Relaxed structures from a DFT study of a Si dangling bond (backed by three Si, a centre of the Pb family) near the interface of Si4O5N2 on Si(001)

They can include metastable forms and reference structures, such as a clean host or a free molecule. Learned potentials proposed many of the starting structures, and made any amorphous part.

A reaction's end (FH7N22O54Si154), relaxed in HSE06:
238
Lattice="11.5491 0 0 0 11.5491 0 -0.5436 -0.5228 28.8671" pbc="T T T"
O 10.925 7.261 0.159
O 0.399 11.335 0.32
O 3.308 11.301 0.333
Si 10.307 11.391 0.523
Si 9.31 3.81 0.564
O 5.159 6.011 0.602
Si 4.949 11.229 0.618
Si 2.215 3.546 0.663
Si 4.583 7.52 0.665
Si 5.196 3.27 0.82
Si 9.482 7.424 0.993
Si 2.284 7.565 1.031
Si 1.853 11.334 1.127
Si 9.576 1.768 1.821
O 5.565 8.056 1.847
Si 5.477 5.218 2.04
Si 1.812 5.505 2.037
Si 9.566 9.551 1.968
Si 5.492 1.439 2.125
Si 1.856 1.811 2.235
Si 9.39 5.491 2.218
Si 5.543 9.647 2.285
Si 1.827 9.405 2.384
Si 7.592 1.701 3.256
Si 11.369 1.843 3.411
Si 11.412 5.537 3.424
Si 7.403 5.582 3.412
Si 7.627 9.632 3.387
Si 3.663 5.545 3.512
Si 11.349 9.434 3.519
Si 3.714 1.705 3.63
Si 3.7 9.551 3.738
Si 7.507 3.628 4.728
Si 7.509 7.59 4.696
Si 7.594 -0.083 4.811
Si 11.366 7.476 4.809
Si 11.374 11.431 4.777
Si 3.713 3.667 4.913
Si 11.389 3.686 4.857
Si 3.711 7.498 4.872
Si 3.654 11.431 5.05
Si 9.417 7.514 6.128
Si 1.758 3.667 6.229
Si 5.658 3.655 6.21
Si 9.424 3.683 6.155
Si 1.746 7.516 6.178
Si 5.654 7.539 6.177
Si 1.677 11.419 6.244
Si 5.672 11.41 6.213
Si 9.489 11.428 6.183
Si 5.66 5.61 7.542
Si 9.429 5.613 7.53
Si 1.719 9.459 7.522
Si 5.631 9.466 7.539
Si 9.456 9.463 7.495
Si 1.734 1.765 7.601
Si 5.639 1.75 7.585
Si 9.466 1.777 7.561
Si 1.756 5.612 7.567
Si 3.689 1.738 8.905
Si 7.55 1.745 8.933
Si 11.376 1.766 8.947
Si 3.709 5.62 8.901
Si 7.545 5.617 8.937
Si 11.365 5.619 8.911
Si 3.66 9.483 8.851
Si 7.552 9.476 8.894
Si 11.368 9.472 8.888
Si 3.693 3.663 10.24
Si 3.671 7.586 10.232
Si -0.162 -0.176 10.296
Si 3.672 -0.182 10.265
Si 7.537 -0.175 10.304
Si -0.162 3.685 10.277
Si 7.534 3.67 10.261
Si -0.162 7.575 10.255
Si 7.544 7.572 10.263
Si 5.577 -0.172 11.642
Si 1.783 3.648 11.618
Si 9.452 3.635 11.599
Si 5.605 3.672 11.604
Si 1.762 7.553 11.633
Si 9.475 7.6 11.609
Si 5.592 7.656 11.584
Si 1.778 -0.186 11.666
Si 9.468 -0.17 11.664
Si 9.495 5.608 12.819
Si 5.544 5.687 12.808
Si 1.778 5.582 12.939
Si 1.76 1.741 13.034
Si 5.575 1.748 12.992
Si 9.453 1.75 13.03
Si 1.817 9.45 13.062
Si 5.623 9.514 13.09
Si 9.459 9.483 13.059
Si 7.519 5.768 13.998
Si -0.192 5.466 14.222
Si 3.717 5.673 14.283
Si -0.173 1.683 14.407
Si 7.491 1.72 14.355
Si 3.687 1.794 14.411
Si -0.139 9.411 14.378
Si 3.724 9.451 14.512
Si 7.56 9.619 14.491
Si 7.337 3.861 15.251
Si -0.114 7.368 15.532
Si 7.525 7.53 15.543
Si 3.649 3.798 15.7
Si -0.185 -0.253 15.792
Si 3.733 -0.108 15.804
Si -0.243 3.617 15.753
Si 3.752 7.463 15.856
Si 7.614 -0.016 16.024
Si 9.062 3.869 16.723
Si 9.469 7.072 16.737
Si 5.643 4.442 16.778
Si 5.8 6.791 16.934
Si 1.706 6.877 16.924
Si 1.743 0.175 17.009
H 1.716 1.675 16.985
Si 1.767 4.375 17.025
Si 5.579 -0.034 17.297
Si 9.655 -0.074 17.443
N 9.33 5.422 17.4
O 8.298 2.743 17.723
H 11.172 3.222 17.945
O 5.388 10.126 18.204
O 6.061 3.945 18.319
O 1.423 7.804 18.251
N 5.647 1.354 18.402
N 9.694 7.658 18.355
O 9.374 10.211 18.408
O 10.227 1.025 18.521
O 2.065 3.698 18.5
O 6.326 6.972 18.48
Si 6.913 2.586 18.581
F 10.915 3.349 18.846
Si 9.721 6.052 18.93
Si 1.854 -0.048 19.351
O -0.345 5.709 19.448
Si 9.355 8.94 19.395
O 3.458 8.677 19.543
Si 4.45 9.96 19.543
N 3.571 -0.092 19.584
Si 1.859 8.375 19.695
Si 4.54 1.336 19.769
N 1.057 1.485 19.925
Si 7.156 7.051 19.877
Si 10.868 1.325 20.01
Si 1.925 3.048 19.992
N 7.793 8.658 20.04
N 1.225 9.985 20.038
O 7.425 2.286 20.076
N 8.519 5.929 20.115
N 3.479 2.528 20.556
O 1.44 7.144 20.741
O 10.392 9.017 20.693
Si 0.487 5.769 20.824
O 5.416 9.73 20.815
O 7.569 -0.308 20.853
O 10.645 -0.032 20.862
O 1.324 4.327 20.904
H 6.148 6.79 20.908
O 10.13 2.403 20.976
Si 7.015 9.741 21.093
Si -0.081 10.175 21.145
Si 7.044 1.186 21.228
N 5.366 1.171 21.312
Si 9.041 5.646 21.723
N 10.775 5.879 22.031
H 2.907 0.509 22.062
Si 3.878 1.606 22.051
O 8.654 4.157 22.211
Si 9.229 2.655 22.301
O 7.933 1.686 22.477
O 8.106 6.687 22.545
O 7.299 9.253 22.621
O 0.541 10.336 22.648
Si 7.227 7.792 23.316
O 5.642 7.397 23.366
O 3.955 2.024 23.627
O 10.113 2.44 23.624
H 1.242 4.696 23.739
Si 10.966 6.148 23.724
O 10.805 7.726 24.094
Si 1.003 10.868 24.136
O 2.502 -0.066 24.347
H 7.088 4.353 24.345
N 0.861 5.437 24.31
O 3.236 8.063 24.336
O 9.645 5.522 24.445
O 0.032 0.522 24.59
Si 4.715 7.487 24.688
Si 3.584 1.024 24.895
N 7.828 7.727 24.919
Si 10.484 1.637 24.965
N 0.887 9.468 25.114
N 7.121 4.932 25.17
Si 8.39 6.072 25.311
O 4.906 0.24 25.409
O 4.617 6.006 25.377
Si 10.919 8.737 25.36
Si 2.202 8.477 25.534
O 9.792 9.883 25.47
O 9.224 0.89 25.652
N 5.377 8.596 25.824
O 11.039 2.735 25.999
Si 1.353 5.525 25.961
Si 7.057 8.81 26.035
N 7.272 10.531 26.031
O 3.051 1.942 26.116
Si 5.749 5.126 26.169
O 1.812 7.053 26.204
Si 8.9 10.983 26.274
O 2.483 4.45 26.39
Si 5.921 -0.105 26.644
O 10.912 7.894 26.734
O 2.959 9.346 26.652
N 5.108 3.658 26.795
N 8.885 6.149 26.933
Si 3.414 3.271 27.006
N 0.01 5.229 27.004
Si 4.452 9.077 27.174
O 6.468 1.275 27.293
Si -0.387 3.591 27.354
O 6.314 6.008 27.421
Si 10.473 6.49 27.422
O 7.455 8.36 27.549
Si 6.078 2.728 27.925
Si 7.643 6.779 27.938
N 5.093 10.517 27.876
O 9.212 10.97 27.868
O 0.718 2.825 28.233
O 4.376 7.877 28.236
O 9.883 3.57 28.305
O 7.434 3.397 28.491
H 1.225 7.269 28.539
N 3.197 2.973 28.721

A reaction's end (FH7N22O54Si154), relaxed in HSE06:
238
Lattice="11.5491 0 0 0 11.5491 0 -0.5436 -0.5228 28.8671" pbc="T T T"
O 10.923 7.272 0.156
O 0.398 11.341 0.313
O 3.307 11.309 0.331
Si 10.306 11.409 0.508
Si 2.204 3.553 0.649
Si 9.308 3.822 0.565
O 5.157 6.021 0.602
Si 4.948 11.239 0.621
Si 4.58 7.529 0.666
Si 5.19 3.28 0.82
Si 9.481 7.435 0.993
Si 2.28 7.573 1.029
Si 1.851 11.34 1.124
Si 9.572 1.778 1.818
O 5.558 8.064 1.852
Si 5.473 5.228 2.041
Si 1.803 5.511 2.03
Si 9.562 9.565 1.96
Si 5.487 1.45 2.126
Si 1.848 1.82 2.228
Si 9.386 5.503 2.22
Si 5.537 9.655 2.29
Si 1.822 9.412 2.383
Si 7.587 1.709 3.256
Si 11.364 1.85 3.41
Si 11.408 5.546 3.425
Si 7.398 5.59 3.413
Si 7.624 9.64 3.386
Si 3.654 5.551 3.51
Si 11.342 9.443 3.516
Si 3.704 1.714 3.626
Si 3.693 9.557 3.74
Si 7.501 3.635 4.728
Si 7.503 7.597 4.699
Si 7.588 -0.075 4.811
Si 11.359 7.485 4.81
Si 11.368 11.439 4.779
Si 3.705 3.674 4.911
Si 11.383 3.692 4.857
Si 3.702 7.504 4.873
Si 3.645 11.441 5.048
Si 9.409 7.52 6.132
Si 1.752 3.671 6.231
Si 5.649 3.659 6.208
Si 9.417 3.688 6.157
Si 1.739 7.522 6.183
Si 5.646 7.544 6.179
Si 1.67 11.426 6.248
Si 5.663 11.417 6.212
Si 9.481 11.436 6.185
Si 5.651 5.612 7.542
Si 9.421 5.616 7.534
Si 1.712 9.466 7.526
Si 5.62 9.474 7.54
Si 9.446 9.471 7.498
Si 1.727 1.771 7.607
Si 5.63 1.756 7.586
Si 9.458 1.783 7.565
Si 1.749 5.616 7.571
Si 3.683 1.744 8.913
Si 7.539 1.75 8.935
Si 3.703 5.621 8.906
Si 7.533 5.614 8.939
Si 11.358 5.619 8.915
Si 3.653 9.489 8.859
Si 7.54 9.485 8.896
Si 11.359 9.479 8.89
Si 11.368 1.771 8.951
Si 3.665 7.588 10.237
Si -0.17 -0.171 10.301
Si 3.663 -0.177 10.275
Si 7.524 -0.166 10.31
Si -0.171 3.687 10.287
Si 3.688 3.667 10.253
Si 7.524 3.669 10.272
Si -0.171 7.579 10.252
Si 7.528 7.574 10.255
Si 9.441 3.63 11.611
Si 1.775 3.652 11.628
Si 5.599 3.674 11.624
Si 1.752 7.556 11.632
Si 9.457 7.591 11.593
Si 5.587 7.656 11.592
Si 1.767 -0.177 11.677
Si 5.567 -0.164 11.656
Si 9.458 -0.165 11.666
Si 9.479 5.61 12.818
Si 5.542 5.692 12.828
Si 1.756 5.59 12.941
Si 9.451 1.743 13.05
Si 5.558 1.751 13.02
Si 9.438 9.471 13.034
Si 1.746 1.747 13.052
Si 1.811 9.453 13.063
Si 5.62 9.516 13.098
Si 7.519 5.765 14.024
Si -0.216 5.442 14.221
Si 3.697 5.691 14.279
Si -0.167 9.38 14.345
Si -0.178 1.699 14.441
Si 7.484 1.71 14.371
Si 3.665 1.825 14.442
Si 3.72 9.461 14.519
Si 7.565 9.604 14.494
Si 7.345 3.849 15.27
Si -0.122 7.355 15.512
Si 7.541 7.53 15.576
Si 3.605 3.848 15.723
Si 3.746 -0.102 15.825
Si -0.26 3.636 15.804
Si -0.212 11.243 15.759
Si 3.755 7.471 15.857
Si 7.636 -0.039 16.034
Si 9.082 3.858 16.735
Si 5.636 4.425 16.771
Si 9.495 7.069 16.768
Si 5.8 6.777 16.941
Si 1.7 6.897 16.907
Si 1.706 0.092 16.997
F 1.491 1.72 16.972
Si 1.689 4.418 17.058
Si 5.621 -0.092 17.317
N 9.301 5.42 17.411
Si 9.689 -0.065 17.456
H 3.917 2.048 17.673
O 8.334 2.75 17.766
H 3.282 2.366 17.902
O 1.402 7.857 18.215
O 5.37 10.057 18.193
O 6.027 3.871 18.302
N 9.777 7.623 18.404
O 9.471 10.217 18.442
O 10.266 1.086 18.507
N 5.761 1.248 18.466
O 6.309 6.953 18.497
Si 6.942 2.56 18.598
O 1.948 3.814 18.577
Si 9.709 6 18.946
Si 1.869 -0.075 19.359
Si 9.398 8.927 19.411
O 11.135 5.438 19.468
Si 4.448 9.918 19.546
N 3.587 -0.12 19.589
O 3.439 8.647 19.573
Si 1.832 8.357 19.684
Si 4.57 1.302 19.779
N 1.075 1.485 19.907
Si 7.153 7.057 19.88
Si 10.896 1.306 20.006
Si 1.936 3.051 20.019
N 7.814 8.659 20.011
O 7.432 2.325 20.114
N 8.497 5.923 20.124
N 1.22 9.973 20.06
N 3.502 2.515 20.549
O 1.374 7.083 20.664
O 10.393 9.022 20.74
O 7.575 -0.31 20.825
Si 0.455 5.691 20.819
O 5.432 9.703 20.806
O 10.649 -0.019 20.884
O 10.173 2.469 20.881
H 6.152 6.836 20.926
O 1.328 4.281 20.993
Si 7.032 9.736 21.071
Si 7.065 1.182 21.229
Si -0.077 10.179 21.172
N 5.384 1.159 21.335
Si 9.028 5.64 21.729
N 10.76 5.88 22.029
H 2.918 0.516 22.067
Si 3.894 1.609 22.056
Si 9.28 2.653 22.248
O 8.667 4.141 22.206
O 8.013 1.649 22.449
O 8.094 6.67 22.559
O 7.325 9.249 22.599
O 0.548 10.359 22.667
Si 7.229 7.799 23.314
O 5.642 7.42 23.366
O 3.962 2.035 23.63
O 10.191 2.42 23.553
H 1.265 4.735 23.722
Si 10.964 6.16 23.719
O 10.804 7.74 24.083
Si 1.019 10.878 24.156
H 7.09 4.361 24.346
N 0.86 5.452 24.306
O 3.237 8.073 24.34
O 2.521 -0.065 24.353
O 9.648 5.532 24.448
O 0.061 0.534 24.626
Si 4.718 7.501 24.691
Si 3.594 1.034 24.9
Si 10.495 1.65 24.936
N 7.831 7.739 24.917
N 0.892 9.473 25.121
N 7.121 4.942 25.169
Si 8.39 6.083 25.311
O 4.918 0.255 25.413
O 4.621 6.018 25.374
Si 10.919 8.747 25.354
Si 2.205 8.483 25.543
O 9.796 9.897 25.459
O 9.22 0.903 25.598
N 5.382 8.609 25.827
O 11.007 2.764 25.977
Si 1.352 5.534 25.958
Si 7.062 8.823 26.035
N 7.277 10.544 26.03
O 3.053 1.95 26.117
Si 5.749 5.136 26.168
O 1.816 7.059 26.211
Si 8.906 11.006 26.253
O 2.482 4.458 26.382
Si 5.928 -0.093 26.65
O 10.907 7.902 26.726
O 2.964 9.354 26.658
N 5.107 3.669 26.795
N 8.883 6.158 26.932
Si 3.413 3.282 27.004
N 0.007 5.239 26.999
Si 4.457 9.087 27.179
O 6.474 1.287 27.298
Si -0.395 3.601 27.343
O 6.312 6.02 27.419
Si 10.471 6.5 27.42
O 7.461 8.371 27.548
O 9.227 11.012 27.846
Si 6.077 2.741 27.928
Si 7.642 6.789 27.938
N 5.097 10.528 27.88
O 0.719 2.83 28.208
O 4.381 7.887 28.239
O 9.885 3.579 28.308
O 7.432 3.413 28.492
H 1.221 7.281 28.537
N 3.192 2.985 28.719

A reaction's end (FH5N22O54Si154), relaxed in HSE06:
236
Lattice="11.5491 0 0 0 11.5491 0 -0.5436 -0.5228 28.8671" pbc="T T T"
O 10.912 7.282 0.162
O 3.299 11.317 0.342
O 0.39 11.35 0.324
Si 10.298 11.417 0.518
Si 9.299 3.831 0.573
O 5.149 6.03 0.612
Si 4.939 11.248 0.631
Si 2.195 3.563 0.658
Si 4.572 7.538 0.676
Si 5.18 3.29 0.829
Si 9.471 7.444 1.001
Si 2.272 7.582 1.039
Si 1.842 11.349 1.135
Si 9.564 1.787 1.828
O 5.552 8.073 1.861
Si 5.465 5.237 2.05
Si 1.796 5.52 2.041
Si 9.554 9.573 1.97
Si 5.479 1.459 2.135
Si 1.841 1.829 2.237
Si 9.378 5.512 2.228
Si 5.531 9.664 2.3
Si 1.815 9.421 2.393
Si 7.58 1.718 3.266
Si 11.357 1.858 3.42
Si 7.39 5.598 3.423
Si 11.4 5.554 3.435
Si 7.617 9.648 3.396
Si 3.648 5.56 3.52
Si 11.335 9.451 3.526
Si 3.697 1.723 3.636
Si 3.687 9.566 3.751
Si 7.496 3.644 4.738
Si 7.498 7.605 4.709
Si 7.582 -0.067 4.821
Si 11.353 7.493 4.82
Si 11.362 11.447 4.788
Si 3.7 3.683 4.922
Si 11.377 3.7 4.867
Si 3.697 7.512 4.884
Si 3.64 11.449 5.059
Si 9.404 7.528 6.142
Si 9.476 -0.106 6.195
Si 1.746 3.68 6.241
Si 5.644 3.668 6.22
Si 9.412 3.696 6.166
Si 1.733 7.531 6.193
Si 5.642 7.553 6.19
Si 5.658 11.425 6.224
Si 1.665 11.435 6.258
Si 9.418 5.623 7.543
Si 1.707 9.474 7.537
Si 9.443 9.478 7.51
Si 1.722 1.78 7.617
Si 5.626 1.764 7.597
Si 9.454 1.791 7.574
Si 1.745 5.625 7.582
Si 5.649 5.622 7.555
Si 5.618 9.482 7.553
Si 3.679 1.753 8.922
Si 7.537 1.758 8.945
Si 3.699 5.63 8.916
Si 11.353 5.628 8.926
Si 3.648 9.497 8.869
Si 7.538 9.492 8.909
Si 11.356 9.486 8.903
Si 11.363 1.779 8.961
Si 7.534 5.623 8.951
Si 3.661 7.597 10.248
Si -0.174 -0.161 10.312
Si 3.66 -0.168 10.284
Si 7.525 -0.158 10.322
Si -0.174 3.695 10.297
Si 3.685 3.676 10.262
Si 7.523 3.677 10.282
Si -0.174 7.586 10.266
Si 7.533 7.581 10.27
Si 9.44 3.642 11.623
Si 1.772 3.661 11.637
Si 5.596 3.681 11.632
Si 1.747 7.559 11.645
Si 9.46 7.607 11.617
Si 5.587 7.66 11.596
Si 1.764 -0.168 11.686
Si 5.565 -0.158 11.662
Si 9.457 -0.151 11.683
Si 9.482 5.62 12.834
Si 5.539 5.698 12.835
Si 5.557 1.756 13.026
Si 1.757 5.593 12.958
Si 1.747 1.757 13.061
Si 9.45 1.76 13.065
Si 1.804 9.46 13.069
Si 5.624 9.519 13.097
Si 9.442 9.492 13.062
Si 7.515 5.78 14.029
Si -0.215 5.452 14.241
Si 3.701 5.68 14.296
Si 7.48 1.728 14.381
Si 3.666 1.818 14.45
Si -0.159 9.412 14.377
Si -0.174 1.723 14.453
Si 3.721 9.444 14.503
Si 7.556 9.626 14.51
Si 7.33 3.868 15.277
Si -0.126 7.371 15.526
Si 7.533 7.546 15.58
Si 3.607 3.831 15.742
Si -0.201 -0.256 15.791
Si 3.745 -0.131 15.8
Si -0.261 3.646 15.832
Si 3.743 7.472 15.859
Si 7.617 -0.011 16.052
Si 9.066 3.869 16.741
Si 5.623 4.451 16.785
Si 9.485 7.082 16.773
Si 5.788 6.8 16.942
Si 1.693 6.895 16.917
Si 1.744 0.105 17.01
F 1.767 1.746 17.034
Si 1.706 4.41 17.07
Si 5.576 -0.042 17.312
N 9.287 5.433 17.417
Si 9.673 -0.042 17.468
O 8.294 2.759 17.756
O 1.395 7.861 18.222
O 5.362 10.117 18.216
O 6.036 3.948 18.328
N 5.64 1.347 18.418
N 9.762 7.639 18.41
O 9.461 10.234 18.45
O 10.24 1.112 18.521
O 6.292 6.98 18.498
Si 6.896 2.598 18.589
O 1.983 3.823 18.585
Si 9.695 6.015 18.951
Si 1.845 -0.065 19.367
Si 9.381 8.943 19.417
O 11.122 5.453 19.471
N 3.56 -0.097 19.608
O 3.424 8.672 19.573
Si 4.43 9.947 19.558
Si 1.819 8.369 19.689
Si 4.536 1.33 19.784
N 1.054 1.498 19.908
Si 7.137 7.07 19.882
Si 10.877 1.322 20.017
Si 1.922 3.063 20.018
N 7.797 8.673 20.016
O 7.404 2.309 20.088
N 8.482 5.937 20.129
N 1.199 9.982 20.067
N 3.478 2.531 20.562
O 1.362 7.096 20.672
O 7.554 -0.301 20.826
Si 0.441 5.704 20.823
O 10.372 9.036 20.75
O 5.411 9.716 20.818
O 10.633 -0.005 20.894
O 10.154 2.485 20.893
H 6.136 6.845 20.928
O 1.307 4.291 20.993
Si 7.013 9.745 21.077
Si 7.044 1.191 21.225
Si -0.096 10.19 21.181
N 5.364 1.172 21.331
Si 9.014 5.655 21.733
N 10.746 5.892 22.033
H 2.897 0.528 22.076
Si 3.876 1.618 22.064
O 8.648 4.156 22.211
Si 9.259 2.668 22.257
O 7.988 1.668 22.443
O 8.081 6.686 22.564
O 7.309 9.262 22.606
O 0.533 10.37 22.674
Si 7.216 7.812 23.322
O 5.629 7.432 23.374
O 3.954 2.041 23.637
O 10.164 2.43 23.564
H 1.256 4.751 23.725
Si 10.951 6.173 23.724
O 10.791 7.752 24.089
Si 1.004 10.89 24.163
H 7.075 4.378 24.349
N 0.847 5.464 24.312
O 3.225 8.085 24.348
O 2.506 -0.054 24.361
O 9.635 5.545 24.453
O 0.046 0.546 24.63
Si 4.705 7.512 24.7
Si 3.583 1.043 24.909
Si 10.48 1.661 24.945
N 7.819 7.751 24.924
N 0.88 9.484 25.129
N 7.109 4.955 25.175
Si 8.378 6.095 25.317
O 4.905 0.262 25.422
O 4.608 6.029 25.382
Si 10.907 8.757 25.36
O 9.784 9.908 25.467
O 9.207 0.913 25.611
Si 2.193 8.495 25.551
N 5.37 8.619 25.836
O 10.996 2.774 25.985
Si 1.34 5.544 25.964
Si 7.05 8.833 26.044
N 7.265 10.555 26.04
O 3.043 1.961 26.125
Si 5.738 5.147 26.176
O 1.804 7.069 26.218
Si 8.894 11.015 26.264
O 2.471 4.468 26.389
Si 5.916 -0.084 26.66
O 10.896 7.912 26.732
O 2.951 9.364 26.667
N 5.097 3.68 26.803
N 8.872 6.168 26.939
Si 3.402 3.294 27.012
N -0.004 5.248 27.005
Si 4.445 9.097 27.188
O 6.462 1.298 27.306
Si -0.406 3.611 27.351
O 6.302 6.03 27.427
Si 10.46 6.509 27.426
O 7.45 8.381 27.556
Si 6.067 2.752 27.937
Si 7.632 6.799 27.946
N 5.086 10.538 27.889
O 9.218 11.019 27.856
O 0.708 2.841 28.218
O 4.37 7.897 28.248
O 9.874 3.589 28.315
O 7.422 3.422 28.501
H 1.212 7.289 28.548
N 3.182 2.995 28.726
